Relaxed structures from a DFT study of Mn substituting for Ni at the (101) twin boundary in MnP-type NiSi

They can include metastable forms and reference structures, such as a clean host or a free molecule. Learned potentials proposed many of the starting structures, and made any amorphous part.

A slab (MnNi111Si112, net moment 3.3 μB), relaxed in r2SCAN with the first 40 atoms held:
224
Lattice="6.6893 7.5588 0 -6.6893 7.5588 0 0 0 38.27" pbc="T T F"
Ni -0.835 4.032 16.086
Ni -0.835 11.591 16.086
Ni 2.51 3.987 16.232
Si -2.513 5.596 16.167
Si 0.843 5.596 16.166
Si 4.176 5.596 16.167
Ni 2.51 11.546 16.232
Si 0.843 13.155 16.166
Ni -5.717 7.916 16.297
Ni -2.641 7.917 16.297
Ni 0.972 7.916 16.297
Ni 4.048 7.916 16.297
Ni -2.233 2.606 17.647
Ni 0.563 2.605 17.648
Ni -2.233 10.165 17.647
Ni 0.563 10.163 17.648
Si -0.835 8.24 17.679
Si 5.854 8.24 17.679
Si -4.179 8.942 17.774
Si 2.51 8.942 17.774
Si -4.178 5.164 18.203
Si 2.511 5.164 18.203
Si -0.835 4.461 18.295
Ni -2.232 6.383 18.331
Ni 0.562 6.382 18.329
Ni 4.457 6.383 18.331
Si -0.835 12.02 18.295
Ni 0.562 13.941 18.329
Ni -2.638 4.144 19.686
Ni 0.971 4.143 19.681
Ni -2.638 11.704 19.686
Ni 0.971 11.702 19.681
Si 0.845 1.825 19.814
Ni -4.18 7.777 19.752
Ni 2.509 7.777 19.752
Si -2.514 9.383 19.81
Si 0.845 9.383 19.814
Si 4.175 9.383 19.81
Ni -0.833 7.823 19.89
Ni 5.856 7.823 19.89
Mn 4.179 7.416 6.239
Ni -0.809 3.498 6.494
Ni 2.528 3.466 6.495
Si -4.179 5.725 6.541
Si -0.836 5.727 6.542
Ni -0.853 11.027 6.493
Ni 2.48 11.057 6.497
Si 2.429 5.686 6.55
Ni -5.838 7.287 6.564
Ni -2.51 7.276 6.551
Ni 0.827 7.286 6.562
Si -0.754 13.248 6.552
Si -0.739 1.326 7.13
Si -4.16 8.83 7.094
Si -0.854 8.83 7.085
Si 2.409 8.885 7.133
Si -2.508 3.14 7.847
Si 0.859 3.171 7.891
Si -2.505 10.692 7.901
Si 0.812 10.731 7.893
Si -2.506 6.264 8.539
Si 4.182 6.27 8.46
Si 0.829 6.268 8.552
Si 0.845 13.828 8.553
Ni -0.841 4.711 8.748
Ni 4.183 8.52 8.729
Ni 2.516 12.271 8.747
Ni 2.52 4.722 8.751
Ni -5.815 8.538 8.808
Ni -2.501 8.523 8.806
Ni 0.79 8.537 8.808
Ni -0.845 12.281 8.753
Ni 2.516 6.924 10.14
Ni 5.845 6.922 10.146
Ni -2.509 3.195 10.158
Ni 0.842 3.212 10.184
Ni -4.168 6.919 10.157
Ni -0.846 6.915 10.163
Ni -2.507 10.773 10.19
Ni 0.83 10.771 10.185
Si -0.836 1.616 10.302
Si -4.17 9.184 10.324
Si -0.846 9.177 10.342
Si 2.507 9.18 10.29
Si -0.838 4.708 10.986
Si 2.515 4.726 10.984
Si -0.839 12.279 10.99
Si 2.515 12.274 10.981
Si -5.857 6.639 11.698
Si -2.505 6.631 11.716
Si 0.838 6.639 11.699
Si 4.183 6.638 11.703
Si 0.835 2.175 12.285
Si -2.506 9.733 12.295
Si 0.839 9.734 12.287
Si 4.184 9.731 12.274
Ni 2.511 8.157 12.44
Ni 0.845 4.432 12.546
Ni -4.182 8.154 12.451
Ni -0.832 8.153 12.494
Ni 5.855 8.155 12.481
Ni 0.844 11.992 12.546
Ni -2.511 4.423 12.55
Ni -2.512 11.991 12.555
Ni -0.838 2.787 13.846
Ni -0.834 10.346 13.851
Ni -4.183 10.383 13.857
Ni 2.511 10.383 13.851
Ni -5.857 6.642 13.972
Ni -2.503 6.644 13.98
Ni 0.832 6.642 13.972
Ni 4.185 6.643 13.974
Si -0.835 5.076 14.111
Si -0.834 12.637 14.113
Si -4.18 5.074 14.171
Si 2.509 5.075 14.174
Si -4.181 8.181 14.677
Si 2.51 8.18 14.671
Si -0.834 8.145 14.802
Si 5.854 8.144 14.795
Si 0.832 2.522 15.406
Si -2.506 10.081 15.406
Si 0.837 10.081 15.406
Si 4.183 10.079 15.405
Si -2.505 6.311 20.572
Si 0.834 6.307 20.57
Si 4.184 6.311 20.572
Si 0.834 13.866 20.57
Si -0.834 4.372 21.178
Si -0.834 11.931 21.178
Si 2.508 4.409 21.302
Si 2.508 11.968 21.302
Si -4.18 8.864 21.81
Si 2.509 8.864 21.81
Si -0.835 1.306 21.867
Si -0.835 8.865 21.867
Ni -2.504 2.87 22.009
Ni 0.832 2.871 22.004
Ni -2.504 10.429 22.009
Ni 0.832 10.43 22.004
Ni -4.183 6.614 22.123
Ni -0.834 6.578 22.128
Ni 2.506 6.614 22.123
Ni -0.834 14.137 22.128
Ni -5.845 8.219 23.443
Ni -2.513 8.218 23.439
Ni 0.843 8.219 23.443
Ni 4.177 8.218 23.438
Ni -0.828 4.378 23.489
Ni 2.505 4.379 23.531
Ni -0.828 11.937 23.489
Ni 2.505 11.938 23.531
Si -2.505 5.952 23.669
Si 0.837 5.967 23.692
Si 4.184 5.952 23.669
Si 0.837 13.526 23.692
Si -2.506 2.862 24.275
Si 0.835 2.863 24.274
Si -2.506 10.421 24.275
Si 0.834 10.421 24.274
Si -0.828 0.94 25.005
Si -4.185 8.505 25.011
Si -0.828 8.499 25.005
Si 2.504 8.505 25.01
Si -4.188 5.415 25.646
Si -0.829 5.407 25.632
Si 2.501 5.415 25.646
Si -0.829 12.966 25.632
Ni -0.837 3.152 25.837
Ni 2.509 3.156 25.843
Ni -5.855 6.99 25.838
Ni -2.508 6.996 25.758
Ni 0.834 6.99 25.838
Ni 4.182 6.996 25.758
Ni -0.837 10.711 25.838
Ni 2.509 10.715 25.843
Ni -2.505 4.742 27.178
Ni 4.184 4.743 27.177
Ni 0.837 4.796 27.214
Ni 0.837 12.355 27.214
Ni -4.193 8.475 27.277
Ni -0.821 8.475 27.276
Ni 2.496 8.475 27.276
Ni 5.869 8.475 27.275
Si 0.837 2.51 27.406
Si -2.508 10.059 27.444
Si 0.837 10.069 27.406
Si 4.182 10.058 27.443
Si -2.506 6.926 27.981
Si 4.183 6.926 27.981
Si -5.852 6.983 28.199
Si 0.837 6.983 28.199
Si -4.161 5.041 28.79
Si -0.853 5.04 28.791
Si 2.528 5.04 28.789
Si -0.852 12.599 28.791
Si -0.847 1.985 29.341
Si -4.171 9.542 29.348
Si -0.847 9.544 29.342
Si 2.519 9.542 29.347
Ni 0.837 3.507 29.449
Ni 0.838 11.066 29.449
Ni -2.509 3.545 29.617
Ni -2.509 11.104 29.617
Ni -3.929 7.233 29.693
Ni -1.085 7.235 29.694
Ni 2.76 7.234 29.692
Ni 5.604 7.235 29.693
Ni -0.412 5.072 30.996
Ni 2.09 5.074 30.994
Si -2.506 5.748 30.986
Si 4.183 5.749 30.986
Ni -0.413 12.631 30.995
Ni 2.089 12.633 30.994
Si -5.852 7.02 31.051
Si 0.838 7.021 31.051
Si -2.504 8.932 31.166
Si 4.185 8.931 31.165
Ni -0.339 1.407 31.416
Ni -4.668 8.957 31.427
Ni -0.339 8.964 31.417
Ni 2.021 8.959 31.426
Si 0.846 3.303 31.796
Si 0.844 10.861 31.796
